Relaxed structures from a DFT study of the etch step (*O)3Si(OH) + HCl(g) → (*O)3SiCl + H2O(g) (HCl replacing OH) on amorphous SiO2 with 1.4 free OH per nm²

They can include metastable forms, forms that only their symmetry keeps from distorting, and reference structures, such as a clean host or a free molecule. Many lattices were held, and may come from another functional. Learned potentials proposed many of the starting structures, and made any amorphous part.

A slab (1 Cl, 9 H, 58 O and 29 Si atoms), relaxed in r2SCAN+rVV10 with the first 34 atoms held:
97
Lattice="12.0481 0 0 -0.1842 12.0409 0 0 0 27.5" pbc="T T F"
H 6.495 8.504 6
H 1.397 2.37 6.221
H 5.891 4.253 6.189
H 11.44 11.547 6.235
O 0.269 11.591 6.618
O 0.771 2.226 6.933
O 8.161 3.645 7.092
H 10.633 4.226 7.212
Si 6.606 3.958 7.436
Si 6.571 8.685 7.449
Si 0.771 0.764 7.654
O 7.192 10.182 7.743
H 2.94 4.14 7.884
Si 9.444 3.98 8.027
O 5.941 2.668 8.148
O 7.549 7.546 8.092
O 5.076 8.57 8.086
O 2.237 0.405 8.21
O 6.488 5.182 8.481
O 9.145 0.083 8.704
O 11.695 0.874 8.784
O 9.067 5.368 8.81
O 3.884 10.753 8.875
O 9.703 2.679 8.951
Si 7.654 6.183 8.968
Si 7.948 10.878 9
Si 3.326 0.06 9.347
Si 10.2 1.178 9.301
Si 4.285 9.267 9.312
O 8.806 9.659 9.647
O 2.968 8.441 9.835
O 6.863 11.426 10.101
O 5.329 9.28 10.562
O 2.308 11.819 10.685
Si 2.981 4.293 9.354
O 3.069 5.886 9.519
Si 5.342 2.505 9.635
O 4.485 1.142 9.652
O 4.337 3.699 10.008
O 1.747 3.638 10.204
O 6.596 2.641 10.647
O 7.396 6.401 10.553
Si 2.866 7.04 10.603
O 10.464 1.074 10.87
O 1.409 6.794 11.276
Si 9.112 9.525 11.277
O 9.173 3.246 11.544
O 4.097 7.119 11.667
O 10.53 10.163 11.724
Si 7.072 11.622 11.683
Si 7.736 2.518 11.76
Si 1.375 3.318 11.763
O 9.02 7.993 11.784
O 8.118 0.939 11.866
Si 10.46 2.296 11.921
O 11.814 3.16 11.881
Si 7.735 7.015 12.014
Si 5.049 8.421 11.955
O 7.959 10.34 12.086
Si 2.031 0.29 12.164
O 2.096 1.931 12.231
O 6.454 7.877 12.515
O 0.314 11.909 12.499
O 5.792 11.922 12.643
O 1.791 4.621 12.68
Si 1.216 6.161 12.761
O 4.304 9.388 13.006
Si 11.337 10.756 13.01
O 8.055 5.895 13.145
O 7.218 2.98 13.193
O 10.223 1.596 13.339
O 11.747 6.094 13.345
O 2.824 11.637 13.26
O 0.219 9.549 13.565
O 1.942 7.301 13.691
Si 3.61 10.433 14.026
O 10.257 11.327 14.14
Si 9.331 0.52 14.224
Si 6.261 0.075 14.279
O 7.696 11.714 14.317
Si 1.202 8.576 14.42
Si 7.534 2.645 14.753
Si 8.258 5.69 14.753
Si 11.409 6.348 14.934
O 2.469 9.556 14.872
O 4.853 11.17 14.866
O 6.255 1.575 14.986
O 9.814 6.093 15.111
O 8.823 1.746 15.243
O 7.843 4.169 15.286
O 0.087 7.771 15.368
O 7.274 6.748 15.478
H 11.811 4.361 15.885
O 0.129 5.252 15.884
H 7.279 6.808 16.435
H -0.041 5.759 17.705
Cl 11.592 6.066 18.894

A slab (1 Cl, 9 H, 58 O and 29 Si atoms), relaxed in r2SCAN+rVV10 with the first 34 atoms held:
97
Lattice="12.0481 0 0 -0.1842 12.0409 0 0 0 27.5" pbc="T T F"
H 6.495 8.504 6
H 1.397 2.37 6.221
H 5.891 4.253 6.189
H 11.44 11.547 6.235
O 0.269 11.591 6.618
O 0.771 2.226 6.933
O 8.161 3.645 7.092
H 10.633 4.226 7.212
Si 6.606 3.958 7.436
Si 6.571 8.685 7.449
Si 0.771 0.764 7.654
O 7.192 10.182 7.743
H 2.94 4.14 7.884
Si 9.444 3.98 8.027
O 5.941 2.668 8.148
O 7.549 7.546 8.092
O 5.076 8.57 8.086
O 2.237 0.405 8.21
O 6.488 5.182 8.481
O 9.145 0.083 8.704
O 11.695 0.874 8.784
O 9.067 5.368 8.81
O 3.884 10.753 8.875
O 9.703 2.679 8.951
Si 7.654 6.183 8.968
Si 7.948 10.878 9
Si 3.326 0.06 9.347
Si 10.2 1.178 9.301
Si 4.285 9.267 9.312
O 8.806 9.659 9.647
O 2.968 8.441 9.835
O 6.863 11.426 10.101
O 5.329 9.28 10.562
O 2.308 11.819 10.685
Si 2.996 4.308 9.355
O 3.116 5.901 9.489
Si 5.346 2.502 9.635
O 4.485 1.141 9.653
O 4.337 3.691 10.012
O 1.758 3.71 10.248
O 7.386 6.404 10.548
O 6.596 2.643 10.648
Si 2.883 7.033 10.591
O 10.483 1.085 10.868
O 1.422 6.729 11.243
Si 9.114 9.515 11.281
O 9.171 3.248 11.546
O 4.108 7.116 11.658
O 10.533 10.149 11.741
Si 7.082 11.62 11.681
O 8.137 0.932 11.834
Si 7.74 2.507 11.758
Si 1.365 3.337 11.783
O 9.016 7.981 11.781
Si 10.456 2.3 11.925
O 11.807 3.175 11.895
Si 7.73 7.003 12.015
Si 5.056 8.421 11.953
O 7.961 10.333 12.085
Si 2.036 0.293 12.165
O 2.086 1.943 12.236
O 6.458 7.88 12.517
O 0.325 11.9 12.506
O 5.807 11.935 12.644
O 1.742 4.621 12.784
Si 1.21 6.222 12.769
O 4.316 9.402 12.992
Si 11.348 10.743 13.024
O 8.013 5.861 13.127
O 7.22 2.934 13.198
O 10.224 1.589 13.337
O 2.849 11.663 13.256
O 11.807 6.19 13.455
O 2.032 7.365 13.609
O 0.232 9.546 13.591
Si 3.635 10.45 14.016
Si 9.349 0.515 14.236
O 10.276 11.327 14.157
Si 6.28 0.075 14.28
O 7.713 11.712 14.306
Si 1.262 8.584 14.409
H 1 4.403 14.523
Si 8.309 5.644 14.724
Si 7.544 2.628 14.764
O 2.506 9.584 14.87
O 4.877 11.169 14.865
O 6.265 1.561 15.009
O 9.886 5.923 14.969
Si 11.474 6.294 15.143
O 8.835 1.732 15.257
O 7.817 4.152 15.281
O 0.434 4.727 15.259
O 0.263 7.734 15.4
O 7.416 6.757 15.492
H 0.692 4.465 16.157
H 7.564 6.878 16.433
Cl 11.365 6.002 17.32

A slab (1 Cl, 9 H, 58 O and 29 Si atoms), relaxed in r2SCAN+rVV10 with the first 34 atoms held:
97
Lattice="12.0481 0 0 -0.1842 12.0409 0 0 0 27.5" pbc="T T F"
H 6.495 8.504 6
H 1.397 2.37 6.221
H 5.891 4.253 6.189
H 11.44 11.547 6.235
O 0.269 11.591 6.618
O 0.771 2.226 6.933
O 8.161 3.645 7.092
H 10.633 4.226 7.212
Si 6.606 3.958 7.436
Si 6.571 8.685 7.449
Si 0.771 0.764 7.654
O 7.192 10.182 7.743
H 2.94 4.14 7.884
Si 9.444 3.98 8.027
O 5.941 2.668 8.148
O 7.549 7.546 8.092
O 5.076 8.57 8.086
O 2.237 0.405 8.21
O 6.488 5.182 8.481
O 9.145 0.083 8.704
O 11.695 0.874 8.784
O 9.067 5.368 8.81
O 3.884 10.753 8.875
O 9.703 2.679 8.951
Si 7.654 6.183 8.968
Si 7.948 10.878 9
Si 3.326 0.06 9.347
Si 10.2 1.178 9.301
Si 4.285 9.267 9.312
O 8.806 9.659 9.647
O 2.968 8.441 9.835
O 6.863 11.426 10.101
O 5.329 9.28 10.562
O 2.308 11.819 10.685
Si 2.968 4.298 9.357
O 3.035 5.89 9.542
Si 5.334 2.511 9.633
O 4.479 1.146 9.652
O 4.327 3.706 10.001
O 1.739 3.648 10.219
O 7.408 6.4 10.557
Si 2.861 7.051 10.622
O 6.571 2.65 10.658
O 10.466 1.06 10.861
O 1.415 6.824 11.335
Si 9.122 9.531 11.277
O 9.163 3.208 11.489
O 4.1 7.127 11.678
O 10.537 10.171 11.736
Si 7.073 11.618 11.682
Si 7.725 2.518 11.756
Si 1.359 3.313 11.771
O 9.037 7.998 11.776
O 8.096 0.94 11.864
Si 10.437 2.27 11.932
O 11.802 3.134 11.877
Si 7.765 7.006 12.021
Si 5.069 8.42 11.959
O 7.967 10.341 12.085
Si 2.043 0.291 12.168
O 2.099 1.935 12.238
O 6.469 7.858 12.517
O 0.334 11.904 12.524
O 1.742 4.624 12.708
O 5.806 11.899 12.664
Si 1.231 6.182 12.815
O 4.337 9.385 13.025
Si 11.355 10.745 13.024
O 8.134 5.899 13.145
O 7.237 3.003 13.193
O 10.25 1.437 13.283
O 2.86 11.649 13.251
H 10.687 4.616 13.416
O 11.76 6.161 13.439
O 0.271 9.531 13.521
O 1.973 7.297 13.76
O 10.065 4.035 13.884
Si 3.651 10.455 14.026
Si 9.36 0.458 14.243
O 10.291 11.254 14.203
Si 6.296 0.069 14.294
O 7.721 11.677 14.345
Si 1.249 8.617 14.435
H 10.568 3.625 14.601
Si 7.579 2.656 14.746
Si 8.324 5.676 14.769
O 2.507 9.591 14.884
O 4.879 11.179 14.887
O 6.308 1.57 14.986
Si 11.384 6.497 15.024
O 8.875 1.743 15.209
O 9.788 6.364 15.191
O 7.814 4.173 15.33
O 0.127 7.882 15.428
O 7.332 6.7 15.554
H 6.452 6.374 15.75
Cl 0.185 5.03 16.178

A slab (1 Cl, 9 H, 58 O and 29 Si atoms), relaxed in r2SCAN+rVV10 with the first 34 atoms held:
97
Lattice="12.0481 0 0 -0.1842 12.0409 0 0 0 27.5" pbc="T T F"
H 6.495 8.504 6
H 1.397 2.37 6.221
H 5.891 4.253 6.189
H 11.44 11.547 6.235
O 0.269 11.591 6.618
O 0.771 2.226 6.933
O 8.161 3.645 7.092
H 10.633 4.226 7.212
Si 6.606 3.958 7.436
Si 6.571 8.685 7.449
Si 0.771 0.764 7.654
O 7.192 10.182 7.743
H 2.94 4.14 7.884
Si 9.444 3.98 8.027
O 5.941 2.668 8.148
O 7.549 7.546 8.092
O 5.076 8.57 8.086
O 2.237 0.405 8.21
O 6.488 5.182 8.481
O 9.145 0.083 8.704
O 11.695 0.874 8.784
O 9.067 5.368 8.81
O 3.884 10.753 8.875
O 9.703 2.679 8.951
Si 7.654 6.183 8.968
Si 7.948 10.878 9
Si 3.326 0.06 9.347
Si 10.2 1.178 9.301
Si 4.285 9.267 9.312
O 8.806 9.659 9.647
O 2.968 8.441 9.835
O 6.863 11.426 10.101
O 5.329 9.28 10.562
O 2.308 11.819 10.685
Si 2.97 4.295 9.356
O 3.069 5.889 9.522
Si 5.338 2.509 9.635
O 4.489 1.139 9.652
O 4.323 3.695 10.005
O 1.731 3.659 10.211
O 7.393 6.408 10.552
Si 2.868 7.042 10.605
O 6.584 2.669 10.652
O 10.468 1.078 10.869
O 1.411 6.807 11.283
Si 9.112 9.536 11.279
O 9.171 3.256 11.531
O 4.1 7.123 11.67
O 10.526 10.177 11.734
Si 7.072 11.631 11.68
O 8.109 0.949 11.831
Si 7.735 2.528 11.755
Si 1.366 3.323 11.772
O 9.02 8.003 11.786
Si 10.451 2.301 11.92
O 11.807 3.16 11.89
Si 7.745 7.012 12.01
Si 5.054 8.423 11.956
O 7.954 10.345 12.088
Si 2.034 0.301 12.163
O 2.107 1.938 12.209
O 6.46 7.873 12.53
O 0.319 11.917 12.499
O 5.797 11.93 12.648
O 1.78 4.631 12.688
Si 1.208 6.169 12.762
O 4.32 9.389 13.016
Si 11.339 10.771 13.017
O 8.081 5.899 13.14
O 7.234 2.975 13.199
O 10.179 1.594 13.324
O 11.738 6.124 13.346
O 2.832 11.644 13.254
O 0.22 9.553 13.562
O 1.943 7.299 13.704
Si 3.619 10.446 14.023
O 10.269 11.334 14.16
Si 6.269 0.089 14.282
Si 9.344 0.528 14.253
O 7.704 11.72 14.32
Si 1.207 8.59 14.416
Si 7.55 2.649 14.762
Si 8.256 5.69 14.761
Si 11.395 6.369 14.935
O 2.477 9.563 14.868
O 4.865 11.173 14.868
O 6.263 1.583 14.994
O 9.8 6.156 15.106
O 8.828 1.747 15.271
O 7.855 4.175 15.285
H 7.216 7.572 15.384
O 0.101 7.787 15.382
Cl 0.683 2.13 15.477
H 0.262 3.356 15.582
O 7.231 6.633 15.584
O 0.038 5.195 15.851
H 0.823 5.451 16.343

A slab (1 Cl, 9 H, 58 O and 29 Si atoms), relaxed in r2SCAN+rVV10 with the first 34 atoms held:
97
Lattice="12.0481 0 0 -0.1842 12.0409 0 0 0 27.5" pbc="T T F"
H 6.495 8.504 6
H 1.397 2.37 6.221
H 5.891 4.253 6.189
H 11.44 11.547 6.235
O 0.269 11.591 6.618
O 0.771 2.226 6.933
O 8.161 3.645 7.092
H 10.633 4.226 7.212
Si 6.606 3.958 7.436
Si 6.571 8.685 7.449
Si 0.771 0.764 7.654
O 7.192 10.182 7.743
H 2.94 4.14 7.884
Si 9.444 3.98 8.027
O 5.941 2.668 8.148
O 7.549 7.546 8.092
O 5.076 8.57 8.086
O 2.237 0.405 8.21
O 6.488 5.182 8.481
O 9.145 0.083 8.704
O 11.695 0.874 8.784
O 9.067 5.368 8.81
O 3.884 10.753 8.875
O 9.703 2.679 8.951
Si 7.654 6.183 8.968
Si 7.948 10.878 9
Si 3.326 0.06 9.347
Si 10.2 1.178 9.301
Si 4.285 9.267 9.312
O 8.806 9.659 9.647
O 2.968 8.441 9.835
O 6.863 11.426 10.101
O 5.329 9.28 10.562
O 2.308 11.819 10.685
Si 2.983 4.295 9.354
O 3.078 5.888 9.518
Si 5.342 2.504 9.634
O 4.486 1.14 9.652
O 4.338 3.697 10.009
O 1.748 3.645 10.205
O 6.598 2.635 10.644
O 7.388 6.406 10.551
Si 2.865 7.039 10.603
O 10.459 1.072 10.87
O 1.406 6.79 11.269
Si 9.113 9.529 11.276
O 9.17 3.244 11.543
O 4.099 7.121 11.667
O 10.53 10.167 11.723
Si 7.07 11.622 11.683
Si 7.734 2.518 11.762
Si 1.372 3.324 11.763
O 9.018 7.996 11.783
O 8.117 0.937 11.876
Si 10.459 2.296 11.921
O 11.811 3.159 11.873
Si 7.739 7.011 12.009
Si 5.049 8.421 11.956
O 7.956 10.338 12.087
Si 2.031 0.295 12.163
O 2.097 1.936 12.228
O 6.457 7.875 12.529
O 0.313 11.919 12.497
O 5.789 11.921 12.642
O 1.779 4.627 12.683
Si 1.202 6.167 12.758
O 4.313 9.388 13.012
Si 11.338 10.763 13.009
O 8.07 5.895 13.137
O 7.21 2.985 13.19
O 10.223 1.599 13.339
O 11.732 6.104 13.343
O 2.828 11.642 13.255
O 0.222 9.561 13.564
O 1.929 7.312 13.677
Si 3.607 10.436 14.025
O 10.249 11.329 14.135
Si 9.325 0.523 14.219
Si 6.256 0.079 14.278
O 7.69 11.709 14.321
Si 1.201 8.582 14.422
Si 7.525 2.651 14.751
Si 8.238 5.688 14.758
Si 11.385 6.365 14.931
O 2.467 9.565 14.867
O 4.854 11.168 14.866
O 6.248 1.577 14.982
O 9.788 6.128 15.107
O 8.814 1.748 15.236
O 7.842 4.17 15.282
H 7.146 7.558 15.347
O 0.068 7.788 15.356
O 7.216 6.63 15.581
O 0.108 5.281 15.884
H 11.753 4.419 16.02
H 1.773 5.864 16.606
Cl 2.903 6.419 16.912

A slab (1 Cl, 9 H, 58 O and 29 Si atoms), relaxed in r2SCAN+rVV10 with the first 34 atoms held:
97
Lattice="12.0481 0 0 -0.1842 12.0409 0 0 0 27.5" pbc="T T F"
H 6.495 8.504 6
H 1.397 2.37 6.221
H 5.891 4.253 6.189
H 11.44 11.547 6.235
O 0.269 11.591 6.618
O 0.771 2.226 6.933
O 8.161 3.645 7.092
H 10.633 4.226 7.212
Si 6.606 3.958 7.436
Si 6.571 8.685 7.449
Si 0.771 0.764 7.654
O 7.192 10.182 7.743
H 2.94 4.14 7.884
Si 9.444 3.98 8.027
O 5.941 2.668 8.148
O 7.549 7.546 8.092
O 5.076 8.57 8.086
O 2.237 0.405 8.21
O 6.488 5.182 8.481
O 9.145 0.083 8.704
O 11.695 0.874 8.784
O 9.067 5.368 8.81
O 3.884 10.753 8.875
O 9.703 2.679 8.951
Si 7.654 6.183 8.968
Si 7.948 10.878 9
Si 3.326 0.06 9.347
Si 10.2 1.178 9.301
Si 4.285 9.267 9.312
O 8.806 9.659 9.647
O 2.968 8.441 9.835
O 6.863 11.426 10.101
O 5.329 9.28 10.562
O 2.308 11.819 10.685
Si 2.983 4.294 9.355
O 3.075 5.887 9.52
Si 5.342 2.504 9.634
O 4.486 1.14 9.651
O 4.338 3.697 10.009
O 1.748 3.643 10.204
O 6.599 2.634 10.643
O 7.388 6.406 10.551
Si 2.865 7.04 10.604
O 10.459 1.072 10.87
O 1.407 6.792 11.273
Si 9.113 9.528 11.276
O 9.17 3.244 11.544
O 4.1 7.12 11.666
O 10.53 10.166 11.722
Si 7.07 11.622 11.684
Si 7.734 2.517 11.762
Si 1.372 3.323 11.763
O 9.018 7.995 11.783
O 8.117 0.937 11.877
Si 10.459 2.296 11.921
O 11.811 3.159 11.873
Si 7.738 7.011 12.009
Si 5.049 8.421 11.956
O 7.957 10.338 12.086
Si 2.031 0.295 12.163
O 2.096 1.935 12.229
O 6.457 7.876 12.529
O 0.313 11.917 12.496
O 5.789 11.92 12.642
O 1.781 4.626 12.681
Si 1.204 6.166 12.761
O 4.312 9.387 13.012
Si 11.338 10.761 13.008
O 8.068 5.895 13.137
O 7.208 2.985 13.189
O 10.225 1.598 13.339
O 11.735 6.102 13.346
O 2.828 11.642 13.255
O 0.222 9.559 13.563
O 1.931 7.31 13.683
Si 3.607 10.436 14.025
O 10.249 11.327 14.134
Si 9.324 0.522 14.218
Si 6.256 0.078 14.278
O 7.69 11.708 14.322
Si 1.201 8.581 14.423
Si 7.524 2.65 14.751
Si 8.236 5.688 14.758
Si 11.384 6.365 14.933
O 2.466 9.564 14.868
O 4.854 11.167 14.866
O 6.248 1.577 14.981
O 9.786 6.132 15.105
O 8.813 1.748 15.235
O 7.842 4.169 15.282
H 7.154 7.559 15.363
O 0.069 7.788 15.357
O 7.214 6.626 15.583
O 0.1 5.281 15.892
H 11.74 4.423 16.029
H 1.748 5.854 16.654
Cl 2.884 6.377 16.989

A slab (1 Cl, 7 H, 57 O and 29 Si atoms), relaxed in r2SCAN+rVV10 with the first 34 atoms held:
94
Lattice="12.0481 0 0 -0.1842 12.0409 0 0 0 27.5" pbc="T T F"
H 6.495 8.504 6
H 1.397 2.37 6.221
H 5.891 4.253 6.189
H 11.44 11.547 6.235
O 0.269 11.591 6.618
O 0.771 2.226 6.933
O 8.161 3.645 7.092
H 10.633 4.226 7.212
Si 6.606 3.958 7.436
Si 6.571 8.685 7.449
Si 0.771 0.764 7.654
O 7.192 10.182 7.743
H 2.94 4.14 7.884
Si 9.444 3.98 8.027
O 5.941 2.668 8.148
O 7.549 7.546 8.092
O 5.076 8.57 8.086
O 2.237 0.405 8.21
O 6.488 5.182 8.481
O 9.145 0.083 8.704
O 11.695 0.874 8.784
O 9.067 5.368 8.81
O 3.884 10.753 8.875
O 9.703 2.679 8.951
Si 7.654 6.183 8.968
Si 7.948 10.878 9
Si 3.326 0.06 9.347
Si 10.2 1.178 9.301
Si 4.285 9.267 9.312
O 8.806 9.659 9.647
O 2.968 8.441 9.835
O 6.863 11.426 10.101
O 5.329 9.28 10.562
O 2.308 11.819 10.685
Si 2.979 4.292 9.355
O 3.067 5.886 9.522
Si 5.342 2.505 9.635
O 4.486 1.141 9.652
O 4.336 3.698 10.008
O 1.746 3.638 10.205
O 6.596 2.643 10.645
O 7.389 6.406 10.551
Si 2.866 7.041 10.604
O 10.461 1.073 10.87
O 1.409 6.803 11.278
Si 9.111 9.528 11.277
O 9.171 3.244 11.545
O 4.101 7.12 11.666
O 10.527 10.167 11.726
Si 7.069 11.623 11.683
Si 7.734 2.519 11.761
Si 1.37 3.319 11.765
O 9.018 7.996 11.784
O 8.114 0.939 11.866
Si 10.457 2.294 11.924
O 11.81 3.156 11.878
Si 7.74 7.009 12.011
Si 5.052 8.42 11.956
O 7.954 10.338 12.086
Si 2.03 0.293 12.163
O 2.097 1.933 12.23
O 6.458 7.874 12.528
O 0.313 11.912 12.499
O 5.789 11.92 12.643
O 1.784 4.627 12.675
Si 1.21 6.163 12.76
O 4.313 9.383 13.014
Si 11.335 10.761 13.012
O 8.072 5.894 13.138
O 7.211 2.982 13.191
O 10.218 1.585 13.335
O 11.735 6.112 13.335
O 2.825 11.635 13.256
O 0.22 9.553 13.561
O 1.937 7.299 13.695
Si 3.609 10.434 14.025
O 10.253 11.322 14.147
Si 9.33 0.52 14.23
Si 6.259 0.079 14.279
O 7.692 11.707 14.321
Si 1.198 8.578 14.417
Si 7.533 2.65 14.753
Si 8.242 5.691 14.761
Si 11.383 6.359 14.921
O 2.468 9.554 14.87
O 4.855 11.167 14.866
O 6.252 1.577 14.984
O 9.783 6.18 15.1
O 8.815 1.744 15.241
O 7.844 4.173 15.28
H 7.233 7.573 15.426
O 0.072 7.779 15.361
O 7.213 6.627 15.583
Cl 0.209 4.895 16.03

A slab (1 Cl, 7 H, 57 O and 29 Si atoms), relaxed in r2SCAN+rVV10 with the first 34 atoms held:
94
Lattice="12.0481 0 0 -0.1842 12.0409 0 0 0 27.5" pbc="T T F"
H 6.495 8.504 6
H 1.397 2.37 6.221
H 5.891 4.253 6.189
H 11.44 11.547 6.236
O 0.269 11.59 6.618
O 0.771 2.226 6.933
O 8.161 3.645 7.092
H 10.634 4.226 7.212
Si 6.606 3.958 7.436
Si 6.571 8.685 7.449
Si 0.771 0.764 7.654
O 7.192 10.182 7.744
H 2.94 4.14 7.884
Si 9.444 3.98 8.027
O 5.941 2.668 8.148
O 7.549 7.546 8.092
O 5.076 8.57 8.086
O 2.237 0.405 8.21
O 6.488 5.182 8.481
O 9.145 0.083 8.704
O 11.695 0.874 8.784
O 9.067 5.368 8.81
O 3.884 10.753 8.875
O 9.703 2.679 8.951
Si 7.654 6.183 8.968
Si 7.948 10.878 9
Si 3.326 0.06 9.346
Si 10.2 1.178 9.301
Si 4.285 9.267 9.312
O 8.806 9.659 9.647
O 2.968 8.441 9.835
O 6.863 11.426 10.101
O 5.329 9.28 10.562
O 2.308 11.819 10.685
Si 2.979 4.292 9.355
O 3.067 5.886 9.522
Si 5.342 2.506 9.635
O 4.486 1.141 9.652
O 4.335 3.698 10.008
O 1.745 3.639 10.205
O 6.596 2.644 10.645
O 7.392 6.405 10.552
Si 2.866 7.04 10.604
O 10.462 1.075 10.87
O 1.409 6.803 11.28
Si 9.111 9.528 11.277
O 9.172 3.245 11.545
O 4.1 7.12 11.667
O 10.527 10.167 11.725
Si 7.07 11.624 11.683
Si 7.735 2.519 11.76
Si 1.371 3.32 11.766
O 9.018 7.996 11.786
O 8.115 0.939 11.863
Si 10.458 2.295 11.924
O 11.812 3.158 11.88
Si 7.74 7.009 12.012
Si 5.051 8.42 11.956
O 7.954 10.338 12.087
Si 2.031 0.293 12.163
O 2.098 1.933 12.23
O 6.458 7.874 12.527
O 0.314 11.913 12.498
O 5.79 11.923 12.644
O 1.788 4.627 12.677
Si 1.213 6.163 12.761
O 4.313 9.385 13.013
Si 11.335 10.761 13.011
O 8.069 5.896 13.143
O 7.214 2.979 13.191
O 10.218 1.586 13.335
O 11.739 6.109 13.34
O 2.825 11.636 13.256
O 0.221 9.552 13.559
O 1.94 7.3 13.696
Si 3.61 10.435 14.025
O 10.255 11.322 14.147
Si 9.331 0.52 14.23
Si 6.26 0.081 14.279
O 7.693 11.707 14.321
Si 1.2 8.579 14.417
Si 7.535 2.649 14.753
Si 8.245 5.692 14.765
Si 11.386 6.361 14.924
O 2.469 9.556 14.871
O 4.855 11.169 14.866
O 6.254 1.578 14.986
O 9.786 6.184 15.101
O 8.817 1.744 15.242
O 7.846 4.172 15.279
O 0.075 7.782 15.363
H 7.287 7.576 15.498
O 7.221 6.624 15.598
Cl 0.207 4.901 16.042

A slab (1 Cl, 7 H, 57 O and 29 Si atoms), relaxed in r2SCAN+rVV10 with the first 34 atoms held:
94
Lattice="12.0481 0 0 -0.1842 12.0409 0 0 0 27.5" pbc="T T F"
H 6.495 8.504 6
H 1.397 2.37 6.221
H 5.891 4.253 6.189
H 11.44 11.547 6.235
O 0.269 11.591 6.618
O 0.771 2.226 6.933
O 8.161 3.645 7.092
H 10.633 4.226 7.212
Si 6.606 3.958 7.436
Si 6.571 8.685 7.449
Si 0.771 0.764 7.654
O 7.192 10.182 7.743
H 2.94 4.14 7.884
Si 9.444 3.98 8.027
O 5.941 2.668 8.148
O 7.549 7.546 8.092
O 5.076 8.57 8.086
O 2.237 0.405 8.21
O 6.488 5.182 8.481
O 9.145 0.083 8.704
O 11.695 0.874 8.784
O 9.067 5.368 8.81
O 3.884 10.753 8.875
O 9.703 2.679 8.951
Si 7.654 6.183 8.968
Si 7.948 10.878 9
Si 3.326 0.06 9.347
Si 10.2 1.178 9.301
Si 4.285 9.267 9.312
O 8.806 9.659 9.647
O 2.968 8.441 9.835
O 6.863 11.426 10.101
O 5.329 9.28 10.562
O 2.308 11.819 10.685
Si 2.978 4.292 9.354
O 3.064 5.886 9.521
Si 5.341 2.506 9.634
O 4.485 1.142 9.652
O 4.334 3.699 10.008
O 1.744 3.638 10.204
O 6.594 2.646 10.644
O 7.395 6.402 10.554
Si 2.863 7.041 10.603
O 10.464 1.077 10.87
O 1.405 6.804 11.278
Si 9.109 9.526 11.279
O 9.171 3.247 11.54
O 4.094 7.12 11.668
O 10.525 10.165 11.728
Si 7.07 11.623 11.683
Si 7.735 2.519 11.756
Si 1.37 3.319 11.764
O 9.017 7.994 11.787
O 8.115 0.94 11.857
Si 10.457 2.299 11.922
O 11.811 3.162 11.878
Si 7.739 7.008 12.017
Si 5.05 8.42 11.954
O 7.953 10.337 12.086
Si 2.029 0.292 12.163
O 2.095 1.933 12.23
O 6.45 7.863 12.523
O 0.313 11.912 12.497
O 5.79 11.921 12.643
O 1.79 4.628 12.674
Si 1.212 6.164 12.758
O 4.309 9.384 13.011
Si 11.333 10.762 13.012
O 8.062 5.887 13.147
O 7.213 2.979 13.188
O 10.215 1.594 13.335
O 11.74 6.109 13.339
O 2.823 11.636 13.257
O 0.222 9.554 13.561
O 1.941 7.299 13.695
Si 3.611 10.436 14.024
O 10.258 11.331 14.147
Si 9.332 0.526 14.231
Si 6.261 0.077 14.278
O 7.696 11.718 14.315
Si 1.2 8.58 14.416
Si 7.531 2.648 14.749
Si 8.258 5.699 14.767
Si 11.392 6.358 14.924
O 2.472 9.553 14.871
O 4.854 11.17 14.865
O 6.25 1.577 14.984
O 9.798 6.157 15.106
O 8.817 1.753 15.243
O 7.812 4.179 15.279
O 0.079 7.779 15.363
O 7.36 6.76 15.594
H 6.433 6.557 15.735
Cl 0.233 4.9 16.034
